Relaxed structures from a DFT study of Nb on W's site in free-standing monolayer WSi2N4

They can include metastable forms and reference structures, such as a clean host or a free molecule. Learned potentials proposed many of the starting structures, and made any amorphous part.

A slab (N144NbSi72W35, charge +2, net moment 1 μB), relaxed in r2SCAN+rVV10:
252
Lattice="17.354 0 0 -8.677 15.029 0 0 0 23" pbc="T T F"
N 1.446 0.835 8.041
N 4.339 0.834 8.036
N 7.231 0.835 8.035
N 10.123 0.835 8.033
N 13.015 0.834 8.035
N 15.907 0.835 8.042
N 0 3.346 8.024
N 2.892 3.34 8.038
N 5.784 3.34 8.034
N 8.677 3.34 8.032
N 11.569 3.34 8.035
N 14.462 3.34 8.036
N -1.447 5.847 8.033
N 1.446 5.847 8.032
N 4.338 5.845 8.033
N 7.231 5.845 8.034
N 10.123 5.845 8.033
N 13.015 5.845 8.032
N -2.892 8.35 8.032
N 2.892 8.35 8.033
N 5.784 8.35 8.033
N 8.677 8.35 8.033
N 11.569 8.35 8.035
N 0 8.351 8.03
N -4.336 10.852 8.03
N -1.445 10.854 8.032
N 1.445 10.854 8.031
N 4.336 10.852 8.03
N 7.23 10.855 8.039
N 10.123 10.855 8.037
N -5.78 13.356 8.027
N -2.89 13.358 8.031
N 0 13.358 8.031
N 2.89 13.358 8.033
N 5.779 13.356 8.025
N 8.677 13.359 8.039
Si 0 1.675 8.519
Si 2.891 1.669 8.515
Si 5.784 1.67 8.512
Si 8.677 1.67 8.51
Si 11.57 1.669 8.511
Si 14.462 1.669 8.515
Si -1.445 4.176 8.509
Si 1.444 4.177 8.509
Si 4.338 4.175 8.511
Si 7.23 4.174 8.51
Si 10.123 4.175 8.51
Si 13.016 4.175 8.511
Si -2.893 6.68 8.509
Si 0 6.681 8.508
Si 2.892 6.68 8.509
Si 5.784 6.68 8.51
Si 8.677 6.68 8.51
Si 11.569 6.679 8.51
Si -4.338 9.184 8.509
Si -1.446 9.184 8.508
Si 1.445 9.185 8.508
Si 4.338 9.184 8.509
Si 7.231 9.185 8.511
Si 10.123 9.185 8.511
Si -5.782 11.689 8.507
Si -2.891 11.689 8.508
Si 0 11.689 8.508
Si 2.891 11.688 8.508
Si 5.781 11.69 8.507
Si 8.677 11.692 8.516
Si -7.228 14.192 8.521
Si -4.337 14.192 8.509
Si -1.446 14.193 8.509
Si 1.445 14.194 8.509
Si 4.337 14.192 8.509
Si 7.227 14.192 8.52
N 0.003 1.715 10.25
N 2.9 1.668 10.258
N 5.784 1.67 10.255
N 8.678 1.673 10.253
N 11.568 1.666 10.255
N 14.452 1.673 10.257
N -1.447 4.183 10.254
N 1.444 4.187 10.254
N 4.341 4.181 10.254
N 7.233 4.172 10.253
N 10.119 4.175 10.253
N 13.016 4.181 10.254
N -2.896 6.683 10.253
N 0.001 6.688 10.252
N 2.894 6.68 10.253
N 5.782 6.68 10.253
N 8.679 6.682 10.254
N 11.57 6.677 10.253
N -4.334 9.185 10.253
N -1.444 9.182 10.252
N 1.442 9.185 10.252
N 4.337 9.185 10.253
N 7.231 9.179 10.254
N 10.12 9.182 10.255
N -5.772 11.678 10.252
N -2.891 11.686 10.253
N 0.001 11.691 10.252
N 2.889 11.683 10.252
N 5.77 11.681 10.252
N 8.68 11.69 10.26
N -7.201 14.172 10.253
N -4.325 14.193 10.253
N -1.442 14.19 10.253
N 1.44 14.193 10.252
N 4.329 14.193 10.254
N 7.198 14.167 10.253
Nb -0.001 0.008 11.5
W 5.793 -0.001 11.5
W 8.675 -0.001 11.5
W -1.45 2.517 11.5
W 1.45 2.522 11.5
W 4.337 2.506 11.5
W 7.233 2.504 11.5
W 10.123 2.506 11.5
W 13.013 2.507 11.5
W -2.894 5.017 11.5
W -0.002 5.02 11.5
W 2.895 5.014 11.5
W 5.786 5.012 11.5
W 8.676 5.01 11.5
W 11.568 5.009 11.5
W -4.339 7.516 11.5
W -1.445 7.516 11.5
W 1.446 7.519 11.5
W 4.336 7.516 11.5
W 7.229 7.512 11.5
W 10.125 7.514 11.5
W -5.782 10.013 11.5
W -2.888 10.018 11.5
W -0.001 10.02 11.5
W 2.889 10.017 11.5
W 5.783 10.014 11.5
W 8.675 10.022 11.5
W -7.209 12.51 11.5
W -4.332 12.521 11.5
W -1.443 12.521 11.5
W 1.445 12.523 11.5
W 4.329 12.521 11.5
W 7.209 12.51 11.5
W -5.769 15.021 11.5
W 2.884 15.026 11.5
W 5.772 15.025 11.5
N 2.9 1.668 12.742
N 5.784 1.67 12.745
N 8.678 1.673 12.747
N 11.568 1.666 12.745
N 14.452 1.673 12.743
N -1.447 4.183 12.746
N 1.444 4.187 12.746
N 4.341 4.181 12.746
N 7.233 4.172 12.747
N 10.119 4.175 12.747
N 13.016 4.181 12.746
N -2.896 6.683 12.747
N 0.001 6.688 12.748
N 2.894 6.68 12.747
N 5.782 6.68 12.747
N 8.679 6.682 12.747
N 11.57 6.677 12.747
N -4.334 9.185 12.747
N -1.444 9.182 12.748
N 1.442 9.185 12.748
N 4.337 9.185 12.747
N 7.231 9.179 12.746
N 10.12 9.182 12.746
N -5.772 11.678 12.748
N -2.891 11.686 12.748
N 0.001 11.691 12.748
N 2.889 11.683 12.748
N 5.77 11.681 12.748
N 8.68 11.69 12.741
N -7.201 14.172 12.747
N -4.325 14.193 12.747
N -1.441 14.19 12.748
N 1.44 14.193 12.748
N 4.329 14.193 12.746
N 7.198 14.167 12.748
N 0.003 1.715 12.75
Si 0 1.675 14.481
Si 2.891 1.669 14.485
Si 5.784 1.67 14.489
Si 8.677 1.67 14.49
Si 11.57 1.669 14.489
Si 14.462 1.669 14.485
Si -1.445 4.176 14.491
Si 1.444 4.177 14.491
Si 4.338 4.175 14.489
Si 7.23 4.174 14.49
Si 10.123 4.175 14.49
Si 13.016 4.175 14.489
Si -2.893 6.68 14.491
Si 0 6.681 14.492
Si 2.892 6.68 14.491
Si 5.784 6.68 14.491
Si 8.677 6.68 14.49
Si 11.569 6.679 14.491
Si -4.338 9.184 14.491
Si -1.446 9.184 14.492
Si 1.445 9.185 14.492
Si 4.338 9.184 14.491
Si 7.231 9.185 14.49
Si 10.123 9.185 14.489
Si -5.782 11.689 14.493
Si -2.891 11.689 14.492
Si 0 11.689 14.492
Si 2.891 11.688 14.492
Si 5.781 11.69 14.493
Si 8.677 11.692 14.484
Si -7.228 14.192 14.479
Si -4.337 14.192 14.492
Si -1.446 14.193 14.491
Si 1.445 14.194 14.491
Si 4.337 14.192 14.491
Si 7.228 14.191 14.48
N 1.446 0.835 14.959
N 4.339 0.834 14.964
N 7.231 0.835 14.965
N 10.123 0.835 14.967
N 13.015 0.834 14.965
N 15.907 0.835 14.958
N 0 3.346 14.976
N 2.892 3.34 14.962
N 5.784 3.34 14.966
N 8.677 3.34 14.968
N 11.569 3.34 14.965
N 14.462 3.34 14.964
N -1.447 5.847 14.967
N 1.446 5.848 14.968
N 4.338 5.845 14.968
N 7.231 5.845 14.966
N 10.123 5.845 14.968
N 13.015 5.845 14.968
N -2.892 8.35 14.969
N 2.892 8.35 14.967
N 5.784 8.35 14.967
N 8.677 8.35 14.967
N 11.569 8.35 14.966
N 0 8.351 14.97
N -4.336 10.852 14.97
N -1.445 10.854 14.968
N 1.445 10.854 14.969
N 4.336 10.852 14.97
N 7.23 10.855 14.962
N 10.123 10.855 14.963
N -5.78 13.356 14.973
N -2.89 13.358 14.969
N 0 13.358 14.97
N 2.89 13.358 14.967
N 5.779 13.356 14.975
N 8.677 13.359 14.961

A slab (N144NbSi72W35, charge +1), relaxed in r2SCAN+rVV10:
252
Lattice="17.354 0 0 -8.677 15.029 0 0 0 23" pbc="T T F"
N 1.446 0.835 8.036
N 4.339 0.834 8.033
N 7.231 0.835 8.031
N 10.123 0.835 8.031
N 13.015 0.834 8.034
N 15.908 0.835 8.036
N 0 3.346 8.022
N 2.892 3.34 8.033
N 5.784 3.34 8.032
N 8.677 3.34 8.031
N 11.57 3.34 8.032
N 14.462 3.34 8.033
N -1.446 5.848 8.029
N 1.446 5.848 8.029
N 4.338 5.845 8.031
N 7.231 5.845 8.031
N 10.123 5.845 8.031
N 13.016 5.845 8.031
N -2.892 8.35 8.029
N 2.892 8.35 8.029
N 5.784 8.35 8.031
N 11.57 8.35 8.031
N 0 8.351 8.029
N 8.677 8.35 8.032
N -4.336 10.853 8.029
N -1.445 10.854 8.029
N 1.445 10.854 8.029
N 4.336 10.853 8.029
N 7.23 10.855 8.033
N 10.124 10.855 8.033
N -5.779 13.356 8.022
N -2.89 13.358 8.029
N 0 13.359 8.029
N 2.89 13.358 8.029
N 5.779 13.356 8.022
N 8.677 13.359 8.036
Si 0 1.674 8.525
Si 2.89 1.669 8.52
Si 5.784 1.669 8.516
Si 8.677 1.67 8.515
Si 11.57 1.669 8.516
Si 14.464 1.669 8.52
Si -1.444 4.176 8.514
Si 1.444 4.176 8.514
Si 4.337 4.174 8.516
Si 7.23 4.175 8.515
Si 10.124 4.175 8.515
Si 13.017 4.174 8.516
Si -2.892 6.68 8.514
Si 0 6.681 8.513
Si 2.892 6.68 8.514
Si 5.784 6.68 8.515
Si 8.677 6.68 8.515
Si 11.57 6.68 8.515
Si -4.338 9.185 8.514
Si -1.446 9.185 8.513
Si 1.446 9.185 8.513
Si 4.338 9.184 8.514
Si 7.231 9.186 8.516
Si 10.123 9.186 8.516
Si -5.782 11.69 8.514
Si -2.891 11.689 8.513
Si 0 11.689 8.513
Si 2.891 11.689 8.513
Si 5.782 11.69 8.514
Si 8.677 11.692 8.52
Si -7.228 14.192 8.525
Si -4.338 14.192 8.514
Si -1.446 14.194 8.514
Si 1.446 14.193 8.514
Si 4.338 14.192 8.514
Si 7.228 14.192 8.524
N 0 1.712 10.252
N 2.897 1.673 10.258
N 5.788 1.669 10.255
N 8.677 1.67 10.254
N 11.566 1.669 10.255
N 14.457 1.673 10.258
N -1.448 4.188 10.254
N 1.448 4.188 10.254
N 4.339 4.178 10.255
N 7.231 4.175 10.254
N 10.123 4.175 10.254
N 13.015 4.178 10.255
N -2.892 6.684 10.253
N 0 6.686 10.253
N 2.892 6.684 10.253
N 5.785 6.68 10.254
N 8.677 6.679 10.254
N 11.569 6.68 10.254
N -4.335 9.183 10.253
N -1.445 9.185 10.253
N 1.445 9.185 10.253
N 4.335 9.183 10.253
N 7.229 9.182 10.255
N 10.125 9.182 10.255
N -5.774 11.681 10.254
N -2.887 11.686 10.253
N 0 11.688 10.253
N 2.887 11.686 10.253
N 5.774 11.681 10.254
N 8.677 11.684 10.258
N -7.195 14.173 10.252
N -4.326 14.189 10.254
N -1.443 14.192 10.253
N 1.443 14.192 10.253
N 4.326 14.189 10.254
N 7.195 14.173 10.252
Nb 0 0 11.5
W 8.677 -0.001 11.5
W -1.448 2.521 11.5
W 1.448 2.521 11.5
W 4.339 2.505 11.5
W 7.232 2.505 11.5
W 10.122 2.505 11.5
W 13.015 2.505 11.5
W -2.894 5.016 11.5
W 0 5.019 11.5
W 2.894 5.016 11.5
W 5.785 5.011 11.5
W 8.677 5.01 11.5
W 11.569 5.011 11.5
W -4.337 7.515 11.5
W -1.446 7.518 11.5
W 1.446 7.518 11.5
W 4.337 7.515 11.5
W 7.23 7.514 11.5
W 10.124 7.514 11.5
W -5.78 10.015 11.5
W -2.889 10.018 11.5
W 0 10.02 11.5
W 2.889 10.018 11.5
W 5.78 10.015 11.5
W 8.677 10.019 11.5
W -7.218 12.514 11.5
W -4.33 12.519 11.5
W -1.443 12.522 11.5
W 1.443 12.522 11.5
W 4.33 12.52 11.5
W 7.218 12.514 11.5
W -5.77 15.023 11.5
W -2.886 15.027 11.5
W 2.886 15.027 11.5
W 5.769 15.023 11.5
N 0 1.712 12.748
N 2.897 1.673 12.742
N 5.788 1.67 12.745
N 8.677 1.67 12.746
N 11.566 1.669 12.745
N 14.457 1.673 12.742
N -1.448 4.188 12.746
N 1.448 4.188 12.746
N 4.339 4.178 12.745
N 7.231 4.175 12.746
N 10.123 4.175 12.746
N 13.015 4.178 12.745
N -2.892 6.683 12.747
N 0 6.686 12.747
N 2.892 6.684 12.747
N 5.785 6.68 12.746
N 8.677 6.679 12.746
N 11.569 6.68 12.746
N -4.335 9.183 12.747
N -1.445 9.185 12.747
N 1.445 9.185 12.747
N 4.335 9.183 12.747
N 7.229 9.182 12.745
N 10.125 9.182 12.745
N -5.774 11.681 12.746
N -2.887 11.686 12.747
N 0 11.688 12.747
N 2.887 11.686 12.747
N 5.774 11.681 12.746
N 8.677 11.684 12.742
N -7.195 14.173 12.748
N -4.326 14.189 12.746
N -1.443 14.192 12.747
N 1.443 14.192 12.747
N 4.326 14.189 12.746
N 7.195 14.173 12.748
Si 0 1.674 14.475
Si 2.89 1.669 14.48
Si 5.784 1.669 14.484
Si 8.677 1.67 14.485
Si 11.57 1.669 14.484
Si 14.464 1.669 14.48
Si -1.444 4.176 14.486
Si 1.444 4.176 14.486
Si 4.337 4.174 14.484
Si 7.23 4.175 14.485
Si 10.124 4.175 14.485
Si 13.017 4.174 14.484
Si -2.892 6.68 14.486
Si 0 6.681 14.487
Si 2.892 6.68 14.486
Si 5.784 6.68 14.485
Si 8.677 6.68 14.485
Si 11.57 6.68 14.485
Si -4.338 9.185 14.486
Si -1.446 9.185 14.487
Si 1.446 9.185 14.487
Si 4.338 9.185 14.486
Si 7.231 9.186 14.484
Si 10.123 9.186 14.484
Si -5.782 11.69 14.486
Si -2.891 11.689 14.487
Si 0 11.689 14.487
Si 2.891 11.689 14.487
Si 5.782 11.69 14.486
Si 8.677 11.692 14.48
Si -7.228 14.192 14.476
Si -4.338 14.192 14.487
Si -1.446 14.193 14.486
Si 1.446 14.194 14.486
Si 4.338 14.192 14.486
Si 7.228 14.192 14.475
N 1.446 0.835 14.964
N 4.339 0.834 14.967
N 7.231 0.835 14.969
N 10.123 0.835 14.969
N 13.015 0.834 14.967
N 15.908 0.835 14.964
N 0 3.346 14.978
N 2.892 3.34 14.967
N 5.784 3.34 14.968
N 8.677 3.34 14.969
N 11.57 3.34 14.968
N 14.462 3.34 14.967
N -1.446 5.848 14.971
N 1.446 5.848 14.971
N 4.338 5.845 14.969
N 7.231 5.845 14.969
N 10.123 5.845 14.969
N 13.016 5.845 14.969
N -2.892 8.35 14.971
N 2.892 8.35 14.971
N 5.784 8.35 14.969
N 8.677 8.35 14.968
N 11.57 8.35 14.969
N 0 8.351 14.971
N -4.336 10.853 14.971
N -1.445 10.854 14.971
N 1.445 10.854 14.971
N 4.336 10.853 14.971
N 7.23 10.855 14.966
N 10.124 10.855 14.966
N -5.779 13.356 14.978
N -2.89 13.358 14.971
N 0 13.359 14.971
N 2.89 13.358 14.971
N 5.779 13.356 14.978
N 8.677 13.359 14.964

A slab (N144NbSi72W35, net moment 1 μB), relaxed in r2SCAN+rVV10:
252
Lattice="17.354 0 0 -8.677 15.029 0 0 0 23" pbc="T T F"
N 1.446 0.835 8.028
N 4.339 0.834 8.026
N 7.231 0.835 8.025
N 10.123 0.835 8.025
N 13.015 0.834 8.026
N 15.907 0.835 8.028
N 0 3.346 8.013
N 2.892 3.341 8.026
N 5.784 3.34 8.025
N 8.677 3.34 8.025
N 11.569 3.34 8.025
N 14.462 3.34 8.026
N -1.447 5.848 8.022
N 1.446 5.848 8.022
N 4.338 5.845 8.025
N 7.23 5.845 8.025
N 10.123 5.845 8.025
N 13.015 5.845 8.025
N -2.892 8.35 8.023
N 2.891 8.35 8.023
N 5.784 8.349 8.025
N 8.677 8.35 8.025
N 11.569 8.349 8.025
N 0 8.351 8.022
N -4.336 10.852 8.022
N -1.445 10.854 8.022
N 1.445 10.854 8.022
N 4.335 10.852 8.022
N 7.23 10.854 8.026
N 10.124 10.854 8.026
N -5.779 13.356 8.013
N -2.89 13.358 8.022
N 0 13.358 8.023
N 2.889 13.358 8.022
N 5.779 13.356 8.013
N 8.677 13.359 8.028
Si 0 1.674 8.525
Si 2.89 1.669 8.521
Si 5.783 1.669 8.517
Si 8.677 1.669 8.516
Si 11.57 1.669 8.517
Si 14.464 1.669 8.521
Si -1.444 4.176 8.514
Si 1.444 4.176 8.514
Si 4.337 4.174 8.517
Si 7.23 4.174 8.517
Si 10.123 4.174 8.516
Si 13.017 4.174 8.517
Si -2.892 6.68 8.515
Si 0 6.681 8.514
Si 2.891 6.68 8.515
Si 5.784 6.68 8.516
Si 8.677 6.68 8.517
Si 11.569 6.68 8.516
Si -4.338 9.185 8.515
Si -1.446 9.185 8.514
Si 1.446 9.185 8.514
Si 4.337 9.185 8.515
Si 7.23 9.186 8.517
Si 10.123 9.186 8.517
Si -5.783 11.69 8.514
Si -2.892 11.689 8.514
Si 0 11.689 8.514
Si 2.891 11.689 8.514
Si 5.782 11.69 8.514
Si 8.677 11.692 8.521
Si -7.228 14.192 8.525
Si -4.339 14.191 8.514
Si -1.446 14.193 8.515
Si 1.446 14.193 8.515
Si 4.338 14.191 8.514
Si 7.227 14.192 8.525
N 0 1.711 10.247
N 0 6.685 10.25
N -1.445 9.185 10.25
N 1.445 9.185 10.25
N -2.888 11.686 10.25
N 0 11.688 10.25
N 2.887 11.686 10.25
N -7.195 14.174 10.247
N 7.195 14.173 10.247
N 2.897 1.673 10.255
N 5.787 1.67 10.252
N 8.677 1.67 10.251
N 11.566 1.67 10.252
N 14.456 1.673 10.255
N -1.448 4.187 10.25
N 1.448 4.187 10.25
N 4.339 4.177 10.252
N 7.231 4.175 10.251
N 10.122 4.175 10.251
N 13.014 4.177 10.252
N -2.893 6.683 10.25
N 2.892 6.683 10.251
N 5.784 6.68 10.251
N 8.677 6.679 10.251
N 11.569 6.68 10.251
N -4.336 9.183 10.251
N 4.335 9.183 10.251
N 7.229 9.182 10.252
N 10.125 9.182 10.252
N -5.775 11.682 10.25
N 5.775 11.682 10.25
N 8.677 11.684 10.255
N -4.327 14.189 10.25
N -1.443 14.192 10.251
N 1.443 14.192 10.25
N 4.327 14.189 10.25
Nb 0 0 11.5
W 8.677 -0.001 11.5
W -1.449 2.519 11.5
W 1.448 2.519 11.5
W 4.339 2.505 11.5
W 7.231 2.505 11.5
W 10.122 2.505 11.5
W 13.014 2.505 11.5
W -2.894 5.015 11.5
W 0 5.018 11.5
W 2.893 5.015 11.5
W 5.785 5.011 11.5
W 8.677 5.01 11.5
W 11.569 5.01 11.5
W -4.338 7.515 11.5
W -1.446 7.518 11.5
W 1.445 7.518 11.5
W 4.337 7.515 11.5
W 7.23 7.514 11.5
W 10.123 7.514 11.5
W -5.781 10.015 11.5
W -2.89 10.018 11.5
W 0 10.019 11.5
W 2.889 10.018 11.5
W 5.78 10.015 11.5
W 8.677 10.018 11.5
W -7.22 12.515 11.5
W -4.332 12.52 11.5
W -1.444 12.522 11.5
W 1.443 12.522 11.5
W 4.331 12.52 11.5
W 7.219 12.515 11.5
W -5.771 15.024 11.5
W -2.887 15.027 11.5
W 2.886 15.027 11.5
W 5.771 15.024 11.5
N 2.897 1.673 12.745
N 5.787 1.67 12.748
N 8.677 1.67 12.749
N 11.566 1.67 12.748
N 14.456 1.673 12.745
N -1.448 4.187 12.75
N 1.448 4.187 12.75
N 4.339 4.178 12.748
N 7.231 4.175 12.749
N 10.122 4.175 12.749
N 13.014 4.177 12.748
N -2.893 6.683 12.749
N 0 6.685 12.75
N 2.892 6.683 12.749
N 5.784 6.68 12.749
N 8.677 6.679 12.749
N 11.569 6.68 12.749
N -4.336 9.183 12.749
N -1.445 9.185 12.75
N 1.445 9.185 12.75
N 4.335 9.183 12.749
N 7.229 9.182 12.748
N 10.125 9.182 12.748
N -5.775 11.682 12.75
N 0 11.688 12.75
N 5.774 11.682 12.75
N 8.677 11.684 12.745
N -4.327 14.189 12.75
N -1.443 14.192 12.749
N 1.443 14.192 12.749
N 4.327 14.189 12.75
N 0 1.711 12.753
N -2.888 11.686 12.75
N 2.887 11.686 12.75
N -7.195 14.174 12.753
N 7.195 14.174 12.753
Si 0 1.674 14.475
Si 2.89 1.669 14.479
Si 5.783 1.669 14.483
Si 8.677 1.669 14.484
Si 11.57 1.669 14.483
Si 14.463 1.669 14.479
Si -1.444 4.176 14.486
Si 1.444 4.176 14.486
Si 4.337 4.174 14.483
Si 7.23 4.174 14.484
Si 10.123 4.174 14.483
Si 13.017 4.174 14.482
Si -2.892 6.68 14.484
Si 0 6.681 14.486
Si 2.891 6.68 14.485
Si 5.784 6.68 14.484
Si 8.677 6.68 14.484
Si 11.569 6.68 14.484
Si -4.338 9.185 14.485
Si -1.446 9.185 14.485
Si 1.445 9.185 14.485
Si 4.337 9.185 14.485
Si 7.23 9.186 14.483
Si 10.123 9.186 14.483
Si -5.783 11.691 14.486
Si -2.892 11.689 14.486
Si 0 11.689 14.485
Si 2.891 11.689 14.486
Si 5.782 11.691 14.486
Si 8.677 11.692 14.479
Si -7.228 14.192 14.475
Si -4.339 14.192 14.486
Si -1.446 14.193 14.485
Si 1.446 14.193 14.485
Si 4.338 14.192 14.486
Si 7.227 14.192 14.475
N 1.446 0.835 14.972
N 4.339 0.834 14.974
N 7.231 0.835 14.975
N 10.123 0.835 14.975
N 13.015 0.834 14.974
N 15.907 0.836 14.972
N 0 3.347 14.987
N 2.892 3.341 14.974
N 5.784 3.34 14.975
N 8.677 3.34 14.975
N 11.569 3.34 14.975
N 14.462 3.34 14.974
N -1.447 5.848 14.978
N 1.446 5.848 14.978
N 4.338 5.845 14.975
N 7.23 5.845 14.975
N 10.123 5.845 14.975
N 13.015 5.845 14.975
N -2.892 8.35 14.977
N 2.891 8.35 14.977
N 5.784 8.35 14.975
N 8.677 8.35 14.975
N 11.569 8.349 14.975
N 0 8.351 14.978
N -4.336 10.853 14.978
N -1.445 10.854 14.978
N 1.445 10.854 14.978
N 4.335 10.853 14.978
N 7.23 10.854 14.974
N 10.124 10.854 14.974
N -5.779 13.356 14.987
N -2.89 13.358 14.978
N 0 13.359 14.977
N 2.889 13.358 14.978
N 5.778 13.356 14.987
N 8.677 13.359 14.972

A slab (N144NbSi72W35, charge +1), relaxed in HSE06:
252
Lattice="17.3367 0 0 -8.6683 15.014 0 0 0 23" pbc="T T F"
N 1.445 0.834 8.046
N 4.334 0.833 8.043
N 7.224 0.834 8.04
N 10.113 0.834 8.04
N 13.002 0.833 8.043
N 15.892 0.834 8.046
N 0 3.342 8.032
N 2.889 3.337 8.043
N 5.778 3.336 8.04
N 8.668 3.336 8.039
N 11.558 3.336 8.04
N 14.448 3.337 8.043
N -1.445 5.841 8.038
N 1.445 5.841 8.038
N 4.334 5.839 8.04
N 7.224 5.839 8.039
N 10.113 5.839 8.039
N 13.003 5.839 8.04
N -2.889 8.341 8.038
N 0 8.342 8.037
N 2.889 8.341 8.038
N 5.779 8.341 8.04
N 8.668 8.341 8.04
N 11.558 8.341 8.04
N -4.332 10.842 8.038
N -1.444 10.843 8.037
N 1.444 10.843 8.037
N 4.332 10.842 8.038
N 7.223 10.844 8.043
N 10.113 10.844 8.042
N -5.774 13.343 8.032
N -2.887 13.345 8.038
N 0 13.345 8.038
N 2.887 13.345 8.038
N 5.774 13.343 8.032
N 8.668 13.346 8.046
Si 0 1.672 8.534
Si 2.888 1.667 8.529
Si 5.778 1.668 8.525
Si 8.668 1.668 8.524
Si 11.558 1.668 8.525
Si 14.449 1.667 8.529
Si -1.443 4.172 8.523
Si 1.443 4.172 8.523
Si 4.333 4.17 8.525
Si 7.223 4.17 8.524
Si 10.113 4.17 8.524
Si 13.003 4.17 8.525
Si -2.889 6.673 8.523
Si 0 6.674 8.522
Si 2.889 6.673 8.523
Si 5.779 6.673 8.524
Si 8.668 6.673 8.524
Si 11.558 6.673 8.524
Si -4.334 9.175 8.523
Si -1.445 9.175 8.522
Si 1.444 9.175 8.522
Si 4.333 9.175 8.523
Si 7.223 9.176 8.525
Si 10.113 9.176 8.525
Si -5.777 11.678 8.523
Si -2.888 11.677 8.522
Si 0 11.677 8.522
Si 2.888 11.677 8.522
Si 5.777 11.678 8.523
Si 8.668 11.68 8.529
Si -7.221 14.178 8.534
Si -4.334 14.178 8.523
Si -1.444 14.179 8.523
Si 1.444 14.179 8.523
Si 4.334 14.178 8.523
Si 7.221 14.178 8.534
N 0 1.708 10.263
N 2.893 1.67 10.267
N 5.782 1.668 10.264
N 8.668 1.668 10.262
N 11.555 1.667 10.264
N 14.443 1.671 10.267
N -1.447 4.184 10.263
N 1.447 4.184 10.263
N 4.335 4.173 10.264
N 7.224 4.171 10.262
N 10.113 4.171 10.262
N 13.001 4.173 10.264
N -2.89 6.677 10.262
N 0 6.679 10.261
N 2.889 6.677 10.262
N 5.779 6.673 10.262
N 8.668 6.672 10.262
N 11.558 6.673 10.262
N -4.331 9.173 10.262
N -1.444 9.176 10.261
N 1.443 9.176 10.261
N 4.331 9.173 10.262
N 7.222 9.173 10.264
N 10.115 9.173 10.264
N -5.768 11.669 10.263
N -2.884 11.674 10.261
N 0 11.676 10.261
N 2.884 11.674 10.261
N 5.768 11.669 10.263
N 8.668 11.673 10.267
N -7.189 14.16 10.262
N -4.322 14.175 10.263
N -1.441 14.178 10.262
N 1.441 14.178 10.262
N 4.322 14.175 10.263
N 7.189 14.16 10.262
Nb 0 0 11.5
W -1.447 2.519 11.5
W 1.447 2.519 11.5
W 4.334 2.502 11.5
W 7.225 2.502 11.5
W 10.112 2.502 11.5
W 13.002 2.502 11.5
W -2.892 5.012 11.5
W 0 5.015 11.5
W 2.892 5.012 11.5
W 5.779 5.006 11.5
W 8.668 5.005 11.5
W 11.557 5.006 11.5
W -4.333 7.508 11.5
W -1.444 7.511 11.5
W 1.444 7.511 11.5
W 4.333 7.508 11.5
W 7.223 7.506 11.5
W 10.114 7.506 11.5
W -5.774 10.004 11.5
W -2.886 10.008 11.5
W 0 10.009 11.5
W 2.886 10.008 11.5
W 5.774 10.004 11.5
W 8.668 10.009 11.5
W -7.21 12.501 11.5
W -4.325 12.506 11.5
W -1.442 12.509 11.5
W 1.442 12.509 11.5
W 4.325 12.506 11.5
W 7.21 12.501 11.5
W -5.763 15.007 11.5
W -2.882 15.012 11.5
W 0 15.012 11.5
W 2.882 15.012 11.5
W 5.763 15.007 11.5
N 0 1.708 12.738
N 2.894 1.67 12.733
N 5.782 1.667 12.736
N 8.668 1.668 12.738
N 11.555 1.667 12.737
N 14.443 1.671 12.733
N -1.447 4.184 12.737
N 1.446 4.184 12.737
N 4.335 4.173 12.736
N 7.224 4.171 12.738
N 10.113 4.171 12.738
N 13.001 4.173 12.737
N -2.89 6.677 12.738
N 0 6.679 12.739
N 2.889 6.677 12.738
N 5.779 6.673 12.738
N 8.668 6.672 12.738
N 11.558 6.673 12.738
N -4.331 9.173 12.738
N -1.444 9.176 12.739
N 1.443 9.176 12.739
N 4.331 9.173 12.738
N 7.222 9.173 12.736
N 10.115 9.173 12.736
N -5.768 11.669 12.737
N -2.884 11.674 12.739
N 0 11.676 12.739
N 2.884 11.674 12.739
N 5.768 11.669 12.737
N 8.668 11.673 12.733
N -7.189 14.16 12.737
N -4.322 14.175 12.737
N -1.441 14.178 12.738
N 1.441 14.178 12.738
N 4.322 14.175 12.737
N 7.189 14.16 12.738
Si 0 1.671 14.466
Si 2.888 1.667 14.471
Si 5.778 1.668 14.475
Si 8.668 1.668 14.476
Si 11.558 1.668 14.475
Si 14.449 1.667 14.471
Si -1.443 4.172 14.477
Si 1.443 4.172 14.477
Si 4.333 4.17 14.475
Si 7.223 4.17 14.476
Si 10.113 4.17 14.476
Si 13.003 4.17 14.475
Si -2.889 6.673 14.477
Si 0 6.674 14.478
Si 2.889 6.673 14.477
Si 5.779 6.673 14.476
Si 8.668 6.673 14.476
Si 11.558 6.673 14.476
Si -4.334 9.175 14.477
Si -1.445 9.175 14.478
Si 1.444 9.175 14.478
Si 4.333 9.175 14.477
Si 7.223 9.176 14.475
Si 10.113 9.176 14.475
Si -5.777 11.678 14.477
Si -2.888 11.677 14.478
Si 0 11.677 14.478
Si 2.888 11.677 14.478
Si 5.777 11.678 14.477
Si 8.668 11.68 14.471
Si -7.221 14.178 14.466
Si -4.334 14.178 14.477
Si -1.444 14.179 14.477
Si 1.444 14.179 14.477
Si 4.334 14.178 14.477
Si 7.221 14.178 14.466
N 1.445 0.834 14.954
N 4.334 0.833 14.957
N 7.224 0.834 14.96
N 10.113 0.834 14.96
N 13.003 0.833 14.958
N 15.892 0.834 14.955
N 0 3.342 14.968
N 2.889 3.337 14.957
N 5.778 3.336 14.96
N 8.668 3.336 14.961
N 11.558 3.336 14.96
N 14.448 3.337 14.958
N -1.445 5.841 14.962
N 1.445 5.841 14.962
N 4.334 5.839 14.96
N 7.224 5.839 14.961
N 10.113 5.839 14.961
N 13.003 5.839 14.96
N -2.889 8.341 14.962
N 0 8.342 14.963
N 2.889 8.341 14.962
N 5.779 8.341 14.96
N 8.668 8.341 14.96
N 11.558 8.341 14.96
N -4.332 10.842 14.962
N -1.444 10.843 14.963
N 1.444 10.843 14.963
N 4.332 10.842 14.962
N 7.223 10.844 14.957
N 10.114 10.844 14.957
N -5.774 13.343 14.968
N -2.887 13.345 14.962
N 0 13.345 14.962
N 2.887 13.345 14.962
N 5.774 13.343 14.968
N 8.668 13.346 14.954
